Relaxed structures from a DFT study of a Si dangling bond (backed by two Si and one O) near the interface of HfO2/SiO2 on Si(001)

They can include metastable forms and reference structures, such as a clean host or a free molecule. Learned potentials proposed many of the starting structures, and made any amorphous part.

A reaction's end (ClH4Hf33O130Si122, net moment 1 μB), relaxed in r2SCAN:
290
Lattice="10.8885 0 0 0 10.8885 0 1.0762 -0.3654 37.9438" pbc="T T T"
O 2.842 2.724 0.122
O 8.305 8.107 0.172
Si 9.452 9.26 0.232
Si 4.024 3.847 0.259
Si 1.995 7.041 0.349
Si 1.581 1.726 0.394
Si 4.093 9.382 0.391
Si 7.503 1.79 0.541
Si 7.189 6.963 0.467
Si 9.173 3.573 0.578
Si 0.232 8.141 1.514
Si 2.816 0.046 1.589
Si 5.666 2.774 1.626
Si 8.478 0.013 1.687
Si 3.022 5.457 1.694
Si 5.623 8.19 1.716
Si 0.092 2.76 1.83
Si 8.298 5.379 1.77
Si 4.262 1.373 2.951
Si 1.552 4.155 3.046
Si 9.774 6.79 2.971
Si 1.518 9.525 2.973
Si 7.025 9.569 3.02
Si 6.916 4.098 3.133
Si 4.333 6.8 3.103
Si 9.773 1.29 3.17
Si 8.394 8.163 4.344
Si 5.62 0.023 4.359
Si 2.919 2.735 4.352
Si 8.338 2.701 4.417
Si 0.204 5.487 4.416
Si 2.901 8.185 4.362
Si 5.635 5.463 4.51
Si 0.247 10.833 4.47
Si 4.274 9.539 5.74
Si 1.596 1.37 5.765
Si 6.97 1.359 5.761
Si 4.24 4.079 5.78
Si 9.722 4.088 5.752
Si 1.556 6.844 5.761
Si 7.048 6.833 5.782
Si 9.723 9.496 5.774
Si 2.94 0.016 7.138
Si 8.35 -0.006 7.095
Si 0.202 2.726 7.111
Si 5.627 2.729 7.119
Si 8.382 5.446 7.142
Si 2.897 5.469 7.114
Si 5.65 8.188 7.116
Si 11.082 8.158 7.144
Si 4.302 1.378 8.504
Si 9.705 1.36 8.458
Si 1.547 4.115 8.473
Si 6.988 4.082 8.483
Si 4.282 6.807 8.472
Si 9.733 6.804 8.518
Si 1.557 9.53 8.481
Si 7.014 9.543 8.486
Si 11.043 -0.019 9.816
Si 8.341 2.709 9.839
Si 2.94 2.783 9.816
Si 5.634 5.445 9.847
Si 2.938 8.179 9.837
Si 5.681 0.025 9.851
Si 11.085 5.443 9.872
Si 8.353 8.169 9.86
Si 1.547 1.387 11.062
Si 9.674 4.088 11.192
Si 1.573 6.824 11.204
Si 6.976 6.811 11.214
Si 4.339 9.536 11.181
Si 9.691 9.53 11.249
Si 7.016 1.359 11.269
Si 4.297 4.104 11.256
Si 2.95 0.086 12.384
Si 11.058 2.67 12.435
Si 5.661 2.729 12.637
Si 2.952 5.521 12.594
Si 8.324 5.456 12.579
Si 5.67 8.186 12.616
Si 11.096 8.174 12.568
Si 8.315 -0.046 12.676
Si 1.523 4.066 13.729
Si 1.648 9.615 13.736
Si 4.268 1.308 13.909
Si 9.774 1.316 13.901
Si 9.722 6.822 13.931
Si 6.984 4.112 14.027
Si 4.248 6.92 14.03
Si 6.987 9.485 14.148
Si 2.63 2.525 15.05
Si 10.899 5.18 15.083
Si 0.549 0.204 15.158
Si 8.692 2.93 15.164
Si 3.264 8.771 15.19
Si 5.077 10.402 15.23
Si 5.836 5.773 15.31
Si 8.23 7.853 15.453
O 1.559 1.412 15.592
O 9.795 4.066 15.632
O 7.054 6.765 15.766
O 3.082 3.317 16.396
O 8.193 2.137 16.505
H 5.341 -0.05 16.633
O 11.206 10.305 16.59
O 5.084 5.44 16.719
O 2.451 8.639 16.651
O 8.916 8.113 16.933
Si 1.278 9.375 17.516
O 6.467 3.542 17.773
Si 2.597 3.375 17.939
O 10.106 5.944 17.922
Si 7.861 2.735 17.975
O 1.076 3.978 18.052
Si 5.315 4.63 18.092
Si 9.794 7.519 18.174
O 11.213 8.3 18.244
O 9.214 3.527 18.437
O 2.678 1.885 18.546
O 3.834 4.193 18.626
Si 10.511 4.518 18.612
O 2.081 10.218 18.679
O 7.454 1.584 19.001
Cl 4.499 8.175 18.966
H 3.603 9.146 18.995
O 5.984 5.51 19.272
Si 2.101 0.751 19.522
O 9.002 7.715 19.6
O 0.582 1.213 19.857
O 6.679 10.148 19.984
O 10.701 4.762 20.186
Si 7.541 0.602 20.27
O 9.132 0.283 20.428
Si 6.366 5.156 20.808
O 2.966 0.556 20.859
Si 10.407 1.03 21.043
O 7.814 4.516 21.098
Si 9.158 7.983 21.201
Hf 5.928 8.798 21.199
O 5.257 4.122 21.419
O 6.317 6.635 21.494
O 10.32 8.95 21.589
O 7.091 1.266 21.66
O 3.254 5.753 21.666
Hf 9.713 4.469 21.816
O 10.061 2.423 21.874
O 4.146 8.234 22.037
O 7.787 8.543 21.974
O 2.821 3.128 22.148
O 9.294 6.577 22.058
O 1.543 7.695 22.13
Si 3.868 4.342 22.185
O 11.056 0.275 22.321
Si 2.991 7.159 22.407
O 5.374 10.28 22.53
Hf 3.136 1.013 22.799
O 11.284 4.818 23.132
Hf 0.668 9.22 23.116
Hf 7.54 6.624 23.304
O 2.549 9.952 23.29
Hf 6.555 0.837 23.515
O 4.881 1.953 23.569
O 1.58 1.805 23.739
O 3.823 4.568 23.844
O 6.452 4.987 23.811
Hf 10.424 1.528 23.948
O 8.845 4.847 23.925
O 8.405 1.969 23.999
O 3.301 7.151 24.076
O 5.863 7.575 24.079
Hf 4.443 9.159 24.087
Hf 1.825 3.819 24.172
O 11.437 7.81 24.645
Hf 10.4 6.019 24.723
O 10.611 10.586 24.716
O 8.696 7.429 24.767
O 6.208 10.123 24.86
O 3.701 0.335 25.034
Hf 7.494 3.589 24.999
Hf 5.02 5.891 24.992
O 10.977 3.062 25.248
O 6.563 1.651 25.524
O 1.346 5.461 25.47
Hf 4.522 2.186 25.709
O 2.697 3 25.898
O 5.575 3.989 25.926
Hf 2.136 7.298 26
O 3.689 8.76 25.999
O 6.679 6.244 26.33
O 3.737 6 26.511
O 8.581 9.748 26.504
O 9.753 5.974 26.595
Hf 6.798 10.625 26.73
O 1.433 0.757 26.828
Hf 8.272 7.564 26.767
Hf 10.5 10.401 26.773
O 7.976 3.734 26.896
O 1.256 9.1 26.852
Hf 3 10.455 26.875
O 9.904 1.433 27.018
Hf 0.92 2.697 27.148
O 4.671 0.868 27.335
O 6.467 8.802 27.54
Hf 6.49 4.891 27.892
O 9.952 7.923 28.002
O 1.927 6.889 28.067
O 7.244 1.108 28.172
O 10.366 3.893 28.19
O 2.216 3.776 28.315
Hf 8.855 2.471 28.362
O 4.882 3.646 28.449
Hf 3.359 5.455 28.49
O 8.002 6.15 28.548
Hf 9.932 5.835 28.737
O 5.205 6.369 28.845
O 2.752 9.704 28.841
O 10.596 10.315 28.858
Hf 11.701 8.493 28.959
Hf 5.575 1.851 29.192
O 0.904 1.847 29.334
O 7.278 3.443 29.393
Hf 5.742 8.314 29.373
O 5.383 10.471 29.652
O 3.703 1.487 29.884
O 11.043 6.921 30.1
Hf 2.334 2.951 30.192
O 9.256 1.858 30.26
O 2.881 5.093 30.376
O 7.359 8.198 30.352
Hf 3.573 10.343 30.502
Hf 10.876 0.471 30.569
O 9.516 4.644 30.728
O 4.377 8.453 30.872
O 0.91 9.344 30.866
O 5.83 2.477 31.226
Hf 7.907 3.223 31.381
O 1.921 0.841 31.593
O 1.033 3.667 31.646
Si 10.555 4.486 31.946
Si 7.69 8.388 31.921
O 3.482 3.361 32.061
O 7.049 4.906 32.06
Hf 11.144 7.85 32.118
O 2.372 7.192 32.244
O 9.151 7.826 32.183
O 9.861 0.07 32.262
O 7.44 9.933 32.304
Hf 2.492 5.165 32.45
Si 4.81 2.576 32.5
O 7.791 1.689 32.618
O 11.213 5.797 32.608
O 6.479 7.57 32.736
O 3.184 9.818 32.684
Si 8.389 0.227 32.909
O 4.237 1.096 32.877
O 4.702 5.925 32.932
Hf 4.033 7.935 32.938
Si 2.722 0.456 32.98
O 9.736 3.577 33.053
Si 6.352 5.919 33.075
O 5.422 3.294 33.832
O 11.175 8.702 33.91
O 1.901 0.761 34.302
O 2.413 5.184 34.413
O 8.244 0.05 34.535
O 7.164 5.819 34.489
Si 9.959 3.424 34.712
O 3.393 7.605 34.799
O 11.484 2.868 35.054
O 8.763 2.498 35.245
O 9.235 7.453 35.223
O 3.464 2.523 35.315
O 9.616 4.899 35.267
Si 10.732 8.125 35.341
Si 1.932 1.941 35.425
Si 5.091 2.78 35.359
Si 2.419 6.442 35.425
Si 7.79 1.227 35.543
O 6.176 1.552 35.511
Si 8.462 6.046 35.453
O 11.8 6.97 35.718
O 5.42 3.792 36.598
O 10.784 9.214 36.579
O 1.841 1.257 36.893
O 2.85 5.879 36.891
O 8.138 0.768 37.045
O 7.842 5.984 36.955
H 5.818 9.59 37.125
H 10.739 3.633 37.195
O 4.087 7.881 37.859

A reaction's end (ClH4Hf33O130Si122, net moment 1 μB), relaxed in r2SCAN:
290
Lattice="10.8885 0 0 0 10.8885 0 1.0762 -0.3654 37.9438" pbc="T T T"
O 2.851 2.705 0.118
O 8.314 8.087 0.174
Si 9.455 9.245 0.239
Si 4.028 3.832 0.263
Si 1.997 7.024 0.349
Si 1.586 1.71 0.392
Si 4.098 9.363 0.389
Si 7.505 1.775 0.541
Si 7.193 6.948 0.471
Si 9.177 3.554 0.579
Si 0.237 8.123 1.517
Si 2.82 0.026 1.585
Si 5.669 2.756 1.629
Si 8.477 -0.004 1.688
Si 3.023 5.439 1.694
Si 5.626 8.171 1.718
Si 0.095 2.739 1.829
Si 8.301 5.359 1.771
Si 4.265 1.351 2.95
Si 1.557 4.13 3.044
Si 9.779 6.768 2.971
Si 1.525 9.505 2.974
Si 7.028 9.547 3.021
Si 6.922 4.077 3.136
Si 4.338 6.778 3.103
Si 9.778 1.268 3.169
Si 8.398 8.14 4.343
Si 5.623 -0.001 4.358
Si 2.923 2.71 4.351
Si 8.344 2.677 4.418
Si 0.209 5.46 4.412
Si 2.907 8.161 4.363
Si 5.639 5.44 4.511
Si 0.25 10.809 4.47
Si 4.281 9.514 5.741
Si 1.601 1.343 5.766
Si 6.975 1.333 5.759
Si 4.245 4.052 5.779
Si 9.731 4.061 5.751
Si 1.563 6.812 5.755
Si 7.053 6.809 5.781
Si 9.728 9.468 5.773
Si 2.945 -0.013 7.138
Si 8.354 -0.035 7.094
Si 0.209 2.698 7.113
Si 5.631 2.7 7.115
Si 2.903 5.441 7.114
Si 8.39 5.42 7.138
Si 11.086 8.121 7.135
Si 5.658 8.163 7.118
Si 4.309 1.349 8.502
Si 9.71 1.328 8.457
Si 1.558 4.084 8.477
Si 6.997 4.053 8.472
Si 4.289 6.78 8.471
Si 9.738 6.773 8.519
Si 1.564 9.485 8.468
Si 7.024 9.515 8.493
Si 11.047 -0.074 9.796
Si 8.339 2.678 9.833
Si 2.954 2.752 9.821
Si 5.648 5.416 9.836
Si 2.945 8.149 9.839
Si 5.685 -0.004 9.853
Si 11.092 5.412 9.871
Si 8.363 8.138 9.867
Si 1.562 1.316 11.027
Si 9.682 4.047 11.182
Si 1.587 6.781 11.205
Si 6.973 6.788 11.216
Si 4.348 9.504 11.185
Si 7.018 1.332 11.272
Si 4.326 4.079 11.253
Si 9.699 9.497 11.259
Si 2.96 0.053 12.39
Si 11.051 2.572 12.372
Si 8.304 5.398 12.562
Si 2.983 5.49 12.585
Si 5.665 8.157 12.623
Si 11.134 8.15 12.574
Si 8.316 -0.074 12.671
Si 5.674 2.705 12.652
Si 1.577 3.925 13.593
Si 1.672 9.584 13.759
Si 4.264 1.294 13.916
Si 9.775 1.275 13.898
Si 9.657 6.81 13.885
Si 7.003 4.091 14.051
Si 4.237 6.915 14.051
Si 6.964 9.492 14.136
Si 10.947 5.064 14.849
Si 2.616 2.479 15.054
Si 0.542 0.159 15.159
Si 8.743 2.919 15.167
Si 3.29 8.789 15.244
Si 5.086 10.412 15.224
Si 5.839 5.769 15.305
H 9.655 6.266 15.393
Si 8.193 7.9 15.45
O 1.544 1.371 15.601
O 9.938 3.995 15.605
O 7.048 6.778 15.746
Cl 1.369 6.167 16.037
O 3.031 3.308 16.387
O 8.202 2.167 16.512
H 5.39 -0.036 16.616
O 11.177 10.242 16.568
O 5.098 5.426 16.714
O 2.542 8.761 16.736
O 8.9 8.118 16.928
Si 1.271 9.384 17.557
O 6.456 3.543 17.832
Si 2.567 3.374 17.939
Si 7.842 2.719 17.994
O 9.997 5.918 17.982
O 1.037 3.946 18.088
Si 5.296 4.64 18.103
Si 9.772 7.514 18.177
O 11.211 8.254 18.226
O 9.195 3.487 18.488
O 2.673 1.892 18.556
O 3.806 4.207 18.61
Si 10.479 4.501 18.639
O 1.901 10.277 18.746
O 7.417 1.523 18.969
O 5.94 5.547 19.281
Si 2.047 0.79 19.541
O 8.985 7.758 19.608
O 11.446 1.343 19.909
O 6.653 10.086 19.977
O 10.7 4.758 20.21
Si 7.517 0.562 20.251
O 9.118 0.286 20.421
Si 6.366 5.187 20.803
O 2.921 0.61 20.883
Si 10.372 1.061 21.056
O 7.809 4.535 21.087
Si 9.177 8.004 21.205
Hf 5.978 8.813 21.302
O 5.26 4.159 21.435
O 6.358 6.668 21.491
O 7.065 1.22 21.647
O 10.344 8.967 21.574
O 3.235 5.77 21.655
Hf 9.701 4.482 21.823
O 10.006 2.436 21.911
O 4.126 8.244 21.875
O 7.836 8.579 22.038
O 9.301 6.594 22.06
O 1.528 7.708 22.14
O 2.824 3.158 22.174
Si 3.866 4.377 22.191
O 11.02 0.294 22.331
Si 2.992 7.197 22.361
O 5.375 10.288 22.569
Hf 3.128 1.048 22.796
O 11.275 4.832 23.14
Hf 0.67 9.245 23.113
Hf 7.563 6.647 23.316
O 2.562 9.965 23.282
Hf 6.558 0.86 23.533
O 4.885 1.973 23.582
O 1.565 1.823 23.735
O 3.819 4.616 23.847
O 6.451 5.021 23.809
O 8.841 4.876 23.94
Hf 10.411 1.549 23.957
O 8.385 1.99 24.006
O 3.325 7.219 24.037
O 5.861 7.626 24.026
Hf 4.417 9.203 24.115
Hf 1.824 3.839 24.169
O 11.441 7.837 24.65
Hf 10.409 6.042 24.727
O 10.612 10.606 24.725
O 8.708 7.459 24.777
O 6.199 10.154 24.885
O 3.696 0.348 25.048
Hf 7.484 3.618 25.002
Hf 5.022 5.936 24.974
O 10.975 3.088 25.253
O 6.56 1.678 25.544
O 1.359 5.49 25.464
Hf 4.524 2.209 25.721
O 2.697 3.018 25.893
O 5.569 4.022 25.919
Hf 2.137 7.325 25.998
O 3.697 8.781 26.019
O 6.68 6.278 26.315
O 3.741 6.032 26.497
O 8.582 9.773 26.514
O 9.766 5.999 26.601
Hf 6.797 -0.242 26.75
O 1.434 0.78 26.836
Hf 8.277 7.59 26.773
Hf 10.501 10.424 26.778
O 7.976 3.761 26.896
O 1.26 9.124 26.858
Hf 2.999 10.48 26.894
O 9.902 1.456 27.019
Hf 0.917 2.72 27.148
O 4.671 0.889 27.345
O 6.474 8.817 27.547
Hf 6.488 4.917 27.881
O 9.952 7.947 28.011
O 1.926 6.909 28.06
O 7.247 1.132 28.184
O 10.368 3.916 28.193
O 2.219 3.795 28.309
Hf 8.855 2.497 28.366
O 4.885 3.663 28.436
Hf 3.356 5.475 28.479
O 8 6.174 28.54
Hf 9.932 5.856 28.741
O 5.202 6.387 28.837
O 2.75 9.724 28.855
O 10.599 10.336 28.862
Hf 11.701 8.513 28.965
Hf 5.578 1.878 29.193
O 0.905 1.868 29.335
O 7.277 3.47 29.393
Hf 5.744 8.327 29.377
O 5.389 10.483 29.649
O 3.707 1.506 29.886
O 11.049 6.936 30.101
Hf 2.337 2.97 30.188
O 9.258 1.881 30.261
O 2.889 5.112 30.368
O 7.358 8.199 30.357
Hf 3.585 10.362 30.509
Hf 10.879 0.49 30.572
O 9.515 4.665 30.73
O 4.382 8.469 30.877
O 0.9 9.361 30.873
O 5.831 2.499 31.226
Hf 7.908 3.242 31.382
O 1.923 0.855 31.591
O 1.035 3.688 31.639
Si 10.556 4.502 31.946
Si 7.689 8.4 31.926
O 3.482 3.377 32.058
O 7.051 4.925 32.062
Hf 11.143 7.865 32.125
O 2.373 7.209 32.245
O 9.151 7.841 32.188
O 9.86 0.088 32.261
O 7.439 9.949 32.294
Hf 2.493 5.182 32.444
Si 4.81 2.593 32.499
O 7.788 1.704 32.615
O 11.214 5.812 32.61
O 6.48 7.587 32.746
O 3.186 9.832 32.685
Si 8.386 0.242 32.904
O 4.237 1.11 32.869
O 4.703 5.94 32.93
Hf 4.034 7.949 32.946
Si 2.723 0.47 32.978
O 9.74 3.586 33.05
Si 6.353 5.933 33.079
O 5.42 3.306 33.834
O 11.175 8.711 33.917
O 1.901 0.769 34.299
O 2.416 5.188 34.406
O 8.242 0.056 34.528
O 7.163 5.827 34.492
Si 9.96 3.429 34.711
O 3.392 7.608 34.803
O 11.486 2.873 35.054
O 8.765 2.5 35.241
O 9.235 7.455 35.227
O 3.465 2.528 35.313
O 9.616 4.903 35.266
Si 10.733 8.125 35.346
Si 1.934 1.946 35.426
Si 5.092 2.784 35.36
Si 2.42 6.441 35.425
Si 7.79 1.23 35.541
O 6.177 1.555 35.505
Si 8.462 6.048 35.456
O 11.8 6.967 35.716
O 5.422 3.789 36.603
O 10.787 9.208 36.588
O 1.844 1.252 36.889
O 2.849 5.868 36.887
O 8.138 0.764 37.04
O 7.842 5.977 36.956
H 5.823 9.567 37.121
H 10.741 3.613 37.195
O 4.093 7.861 37.857

A reaction's end (ClH4Hf33O130Si122, net moment 1 μB), relaxed in r2SCAN:
290
Lattice="10.8885 0 0 0 10.8885 0 1.0762 -0.3654 37.9438" pbc="T T T"
O 2.858 2.726 0.126
O 8.321 8.108 0.181
Si 4.037 3.851 0.276
Si 9.465 9.264 0.252
Si 1.595 1.73 0.406
Si 2.007 7.043 0.364
Si 4.106 9.382 0.407
Si 7.203 6.967 0.485
Si 7.514 1.794 0.556
Si 9.185 3.574 0.593
Si 0.245 8.142 1.531
Si 2.828 0.046 1.601
Si 5.677 2.775 1.642
Si 8.486 0.015 1.703
Si 3.031 5.458 1.709
Si 5.636 8.19 1.733
Si 0.104 2.76 1.843
Si 8.31 5.38 1.786
Si 4.274 1.372 2.966
Si 9.787 6.789 2.987
Si 1.532 9.526 2.989
Si 7.037 9.568 3.037
Si 6.929 4.098 3.15
Si 1.564 4.152 3.06
Si 4.345 6.798 3.12
Si 9.786 1.289 3.184
Si 5.632 0.021 4.374
Si 2.931 2.732 4.368
Si 8.351 2.699 4.432
Si 0.216 5.482 4.43
Si 2.914 8.183 4.378
Si 8.406 8.161 4.36
Si 5.647 5.46 4.527
Si 0.258 10.83 4.485
Si 1.609 1.365 5.781
Si 6.982 1.356 5.776
Si 4.253 4.074 5.796
Si 9.735 4.084 5.767
Si 1.569 6.837 5.774
Si 7.06 6.83 5.798
Si 4.288 9.537 5.756
Si 9.736 9.491 5.79
Si 8.362 -0.011 7.109
Si 0.214 2.721 7.125
Si 5.637 2.722 7.133
Si 2.91 5.465 7.128
Si 5.664 8.185 7.13
Si 2.954 0.011 7.152
Si 8.395 5.44 7.155
Si 0.204 8.147 7.155
Si 4.315 1.372 8.521
Si 9.717 1.353 8.471
Si 1.56 4.109 8.486
Si 7.002 4.074 8.492
Si 4.296 6.803 8.484
Si 9.741 6.798 8.534
Si 1.573 9.515 8.486
Si 7.028 9.539 8.502
Si 11.057 -0.04 9.806
Si 8.35 2.701 9.846
Si 2.952 2.778 9.826
Si 5.649 5.441 9.846
Si 2.957 8.175 9.847
Si 5.693 0.017 9.862
Si 11.094 5.432 9.877
Si 8.365 8.165 9.873
Si 1.57 1.349 11.048
Si 9.683 4.079 11.196
Si 1.585 6.814 11.203
Si 6.976 6.81 11.221
Si 4.355 9.531 11.196
Si 7.028 1.349 11.281
Si 4.326 4.098 11.257
Si 9.71 9.527 11.252
Si 2.971 0.08 12.384
Si 11.048 2.609 12.382
Si 5.676 2.729 12.639
Si 8.328 5.442 12.556
Si 2.983 5.521 12.575
Si 5.679 8.194 12.614
Si 11.124 8.177 12.559
Si 8.334 -0.061 12.673
Si 1.588 3.955 13.619
Si 1.669 9.618 13.742
Si 4.282 1.311 13.911
Si 9.78 1.301 13.908
Si 9.692 6.856 13.896
Si 6.999 4.117 14.026
Si 4.261 6.943 14.049
Si 7.018 9.469 14.147
Si 10.8 5.032 14.712
Si 2.637 2.487 15.062
Si 0.547 0.184 15.156
Si 8.694 2.923 15.155
Si 3.312 8.873 15.215
Si 5.143 10.434 15.209
Si 5.847 5.769 15.306
H 2.443 6.419 15.342
Si 8.236 7.846 15.468
O 1.555 1.392 15.608
O 9.851 4.054 15.618
O 7.067 6.753 15.777
Cl 1.5 6.149 16.252
O 3.051 3.313 16.402
O 8.178 2.173 16.512
H 5.419 -0.017 16.608
O 11.184 10.271 16.573
O 5.085 5.431 16.713
O 2.561 8.808 16.711
O 8.928 8.091 16.947
Si 1.291 9.418 17.549
O 6.45 3.556 17.843
O 10.111 5.92 17.939
Si 7.836 2.73 17.994
Si 2.589 3.363 17.953
O 1.049 3.919 18.092
Si 5.296 4.657 18.109
Si 9.82 7.507 18.181
O 11.25 8.264 18.211
O 9.191 3.51 18.473
O 2.71 1.888 18.576
O 3.808 4.224 18.624
Si 10.495 4.488 18.64
O 1.92 10.287 18.754
O 7.424 1.542 18.983
O 5.945 5.564 19.285
Si 2.071 0.792 19.56
O 9.038 7.716 19.615
O 0.585 1.353 19.925
O 6.676 10.093 19.982
O 10.701 4.76 20.207
Si 7.537 0.57 20.257
O 9.141 0.298 20.41
Si 6.379 5.2 20.805
O 2.943 0.605 20.9
Si 10.389 1.069 21.063
O 7.825 4.55 21.087
Si 9.21 7.999 21.21
Hf 5.998 8.823 21.312
O 5.277 4.169 21.438
O 6.374 6.678 21.497
O 10.371 8.973 21.566
O 7.095 1.219 21.66
O 3.252 5.777 21.662
Hf 9.714 4.485 21.834
O 10.018 2.442 21.915
O 4.144 8.253 21.876
O 7.864 8.579 22.03
O 9.331 6.598 22.079
O 1.547 7.714 22.148
O 2.845 3.163 22.181
Si 3.884 4.385 22.198
O 11.025 0.299 22.341
Si 3.012 7.205 22.366
O 5.396 10.295 22.579
Hf 3.148 1.056 22.814
O 11.291 4.835 23.144
Hf 0.687 9.252 23.119
Hf 7.58 6.655 23.322
O 2.577 9.971 23.293
Hf 6.577 0.868 23.546
O 4.907 1.983 23.591
O 1.579 1.831 23.739
O 6.467 5.031 23.815
O 3.836 4.625 23.854
O 8.857 4.881 23.945
Hf 10.427 1.556 23.969
O 8.402 2 24.016
O 3.345 7.229 24.042
O 5.88 7.637 24.029
Hf 4.435 9.211 24.123
Hf 1.841 3.847 24.177
Hf 10.425 6.051 24.732
O 11.457 7.846 24.654
O 10.629 10.614 24.735
O 8.722 7.467 24.782
O 6.214 10.165 24.896
Hf 7.498 3.627 25.012
Hf 5.039 5.946 24.982
O 3.711 0.361 25.052
O 10.993 3.095 25.262
O 1.375 5.5 25.466
O 6.578 1.688 25.556
Hf 4.542 2.219 25.732
O 2.713 3.027 25.899
O 5.585 4.032 25.925
Hf 2.152 7.335 26.006
O 3.713 8.791 26.025
O 6.695 6.288 26.322
O 3.756 6.042 26.504
O 8.596 9.783 26.522
O 9.784 6.01 26.605
Hf 6.811 -0.232 26.763
O 1.449 0.789 26.844
Hf 8.293 7.601 26.781
Hf 10.515 10.432 26.789
O 7.992 3.773 26.904
O 1.276 9.133 26.865
Hf 3.013 10.489 26.902
O 9.917 1.466 27.029
Hf 0.933 2.729 27.159
O 4.687 0.896 27.352
O 6.489 8.827 27.557
Hf 6.504 4.928 27.89
O 9.968 7.959 28.017
O 1.941 6.919 28.067
O 7.262 1.144 28.195
O 10.384 3.927 28.2
O 2.236 3.804 28.316
Hf 8.871 2.508 28.377
O 4.902 3.672 28.441
Hf 3.371 5.485 28.489
O 8.017 6.187 28.545
Hf 9.949 5.868 28.749
O 5.218 6.397 28.845
O 2.766 9.735 28.862
O 10.615 10.347 28.871
Hf 0.829 8.524 28.975
Hf 5.594 1.89 29.207
O 0.92 1.88 29.342
O 7.294 3.483 29.402
Hf 5.758 8.338 29.388
O 5.404 10.496 29.659
O 3.722 1.519 29.893
O 11.064 6.948 30.108
Hf 2.351 2.982 30.198
O 9.275 1.894 30.269
O 2.903 5.123 30.376
O 7.373 8.211 30.367
Hf 3.599 10.374 30.519
Hf 10.894 0.502 30.583
O 9.531 4.679 30.736
O 4.395 8.482 30.885
O 0.916 9.373 30.882
O 5.845 2.514 31.235
Hf 7.923 3.257 31.394
O 1.937 0.87 31.6
O 1.049 3.701 31.648
Si 7.704 8.413 31.936
Si 10.57 4.516 31.955
O 3.496 3.391 32.067
O 7.064 4.939 32.071
Hf 11.158 7.88 32.138
O 9.166 7.852 32.195
O 9.874 0.101 32.27
O 2.388 7.223 32.254
O 7.455 9.961 32.304
Si 4.824 2.608 32.511
Hf 2.509 5.195 32.457
O 7.802 1.716 32.621
O 11.229 5.826 32.618
O 3.2 9.847 32.694
O 6.494 7.6 32.755
Si 8.401 0.255 32.916
O 4.251 1.123 32.876
O 4.716 5.954 32.939
Si 2.737 0.484 32.989
Hf 4.048 7.963 32.958
O 9.752 3.602 33.058
Si 6.367 5.946 33.09
O 5.434 3.321 33.844
O 11.186 8.727 33.927
O 1.914 0.784 34.309
O 2.43 5.205 34.416
O 8.255 0.072 34.538
O 7.176 5.841 34.503
Si 9.973 3.445 34.721
O 3.405 7.624 34.812
O 11.499 2.889 35.06
O 8.777 2.516 35.246
O 9.246 7.471 35.234
O 3.477 2.543 35.32
O 9.629 4.919 35.274
Si 1.946 1.962 35.437
Si 5.105 2.8 35.373
Si 2.432 6.458 35.438
Si 10.743 8.142 35.358
O 6.189 1.571 35.514
Si 8.475 6.064 35.468
Si 7.803 1.246 35.553
O 11.812 6.983 35.721
O 5.433 3.806 36.614
O 10.799 9.225 36.599
O 1.855 1.271 36.9
O 2.86 5.888 36.9
O 7.855 5.994 36.968
O 8.153 0.784 37.051
H 5.833 9.588 37.141
H 10.745 3.631 37.207
O 4.102 7.88 37.871
